Relaxed crystal structures

TlCd(NO2)3 (R3), relaxed in r2SCAN+rVV10:
{"group": "R3", "cell": {"a": 7.545, "c": 9.042}, "sites": [["Tl", "3a", 0, 0, 0], ["Cd", "3a", 0, 0, 0.4719], ["N", "9b", 0.1702, 0.78, 0.3166], ["O", "9b", -0.0003, 0.7649, 0.2906], ["O", "9b", 0.1107, 0.3774, 0.4235]]}
